Relaxed structures: Zn0.1875Cd0.8125Se/Zn0.1875Cd0.5Mg0.3125S0.4375Se0.5625 on InP(001)

Each layer is strained to the substrate's lattice, and an alloy is one quasirandom cell.

Bulk Zn0.1875Cd0.5Mg0.3125S0.4375Se0.5625, strained in its (001) plane (8 Cd, 5 Mg, 7 S, 9 Se and 3 Zn atoms), relaxed in r2SCAN+rVV10:
32
Lattice="8.3226 0 0 0 8.3226 0 0 0 11.5953" pbc="T T T"
Cd 8.3 4.11 0.645
Cd 8.246 0.049 0.704
Zn 4.191 4.162 0.696
Cd 4.234 8.305 0.769
Se 2.177 4.139 2.095
Se 6.15 4.195 2.155
Se 2.055 0.028 2.264
S 6.268 8.286 2.311
Cd 6.222 2.084 3.717
Mg 6.3 6.249 3.655
Cd 2.105 2.154 3.829
Cd 2.055 6.18 3.76
S 8.237 6.116 5.144
S 8.287 2.198 5.208
Se 4.263 6.191 5.203
S 4.201 2.148 5.271
Zn 4.255 4.119 6.541
Zn 8.231 4.173 6.482
Cd 8.243 8.301 6.504
Mg 4.226 0.059 6.553
S 6.261 4.142 7.832
Se 2.067 4.202 7.766
Se 2.117 8.279 7.946
S 6.18 0.017 8.006
Mg 6.19 6.193 9.217
Mg 6.299 2.125 9.274
Cd 2.064 2.139 9.414
Mg 2.082 6.188 9.384
Se 8.256 6.254 10.719
S 8.236 2.066 10.755
Se 4.186 6.135 10.834
Se 4.267 2.173 10.871

A superlattice of the two layers (34 Cd, 6 Mg, 11 S, 37 Se and 8 Zn atoms), relaxed in r2SCAN:
96
Lattice="8.3226 0 0 0 8.3226 0 0 0 36.0632" pbc="T T T"
Cd 8.289 4.176 0.722
Zn 8.298 8.32 0.727
Cd 4.149 0.031 0.911
Cd 4.173 4.127 0.865
Se 6.393 0.001 2.287
Se 1.9 8.316 2.268
Se 6.285 4.149 2.404
Se 2.021 4.157 2.354
Cd 1.971 2.049 3.914
Cd 1.983 6.262 3.918
Cd 6.327 6.273 3.938
Cd 6.34 2.037 3.953
Se 4.146 2.066 5.392
Se 4.15 6.243 5.399
Se 0.008 2.067 5.676
Se 0.001 6.229 5.664
Zn 0.004 4.151 7.011
Cd 4.16 4.152 6.992
Zn 0.008 8.304 7.002
Cd 4.16 8.319 6.993
Se 1.971 8.312 8.445
Se 6.356 8.312 8.438
Se 1.965 4.152 8.469
Se 6.36 4.152 8.464
Cd 1.997 2.056 10.062
Cd 6.33 2.056 10.059
Cd 1.998 6.247 10.063
Cd 6.332 6.247 10.061
Se 4.164 2.078 11.543
Se 4.165 6.232 11.543
Se 0.003 1.957 11.779
Se 0.005 6.346 11.78
Cd 4.153 4.156 13.142
Cd 4.167 8.316 13.14
Cd 0.011 4.151 13.233
Zn 0.011 8.312 13.251
Se 2.018 8.32 14.672
Se 6.321 8.315 14.664
Se 2.116 4.152 14.794
Se 6.211 4.159 14.765
Cd 2.121 2.036 16.347
Cd 6.217 2.05 16.312
Cd 2.108 6.275 16.335
Cd 6.229 6.264 16.321
Se 8.316 2.029 17.878
Se 0.001 6.292 17.892
Se 4.185 2.132 17.993
Se 4.174 6.186 17.976
Cd 0.014 4.152 19.395
Zn 4.186 4.167 19.368
Cd 8.27 0.01 19.544
Cd 4.217 8.312 19.546
Se 2.212 4.153 20.837
Se 6.143 4.212 20.847
Se 2.076 0.024 21.076
S 6.252 8.287 21.077
Cd 6.225 2.117 22.434
Mg 6.288 6.24 22.391
Cd 2.073 6.161 22.535
Cd 2.112 2.181 22.582
S 8.282 2.21 23.933
S 8.228 6.117 23.87
S 4.217 2.163 24.002
Se 4.282 6.201 23.956
Zn 8.227 4.18 25.211
Cd 8.252 8.308 25.226
Mg 4.249 0.08 25.275
Zn 4.261 4.126 25.276
Se 2.068 4.208 26.469
S 6.262 4.149 26.551
S 6.188 0.029 26.729
Se 2.135 8.294 26.658
Mg 6.202 6.2 27.914
Mg 6.28 2.139 27.98
Cd 2.065 2.156 28.126
Mg 2.11 6.191 28.068
S 8.22 2.099 29.432
Se 8.273 6.229 29.377
Se 4.202 6.104 29.519
Se 4.268 2.218 29.577
Cd 8.218 0.045 30.907
Cd 8.27 4.122 30.948
Cd 4.246 8.304 30.983
Zn 4.194 4.18 31.052
Se 2.045 0.027 32.41
Se 2.143 4.142 32.41
Se 6.165 4.214 32.522
S 6.263 8.282 32.519
Cd 6.231 2.02 33.996
Cd 2.072 2.071 34.048
Cd 2 6.256 33.979
Mg 6.311 6.333 33.96
Se 4.213 6.256 35.394
S 8.301 1.963 35.493
S 4.164 2.066 35.464
S 8.249 6.369 35.453
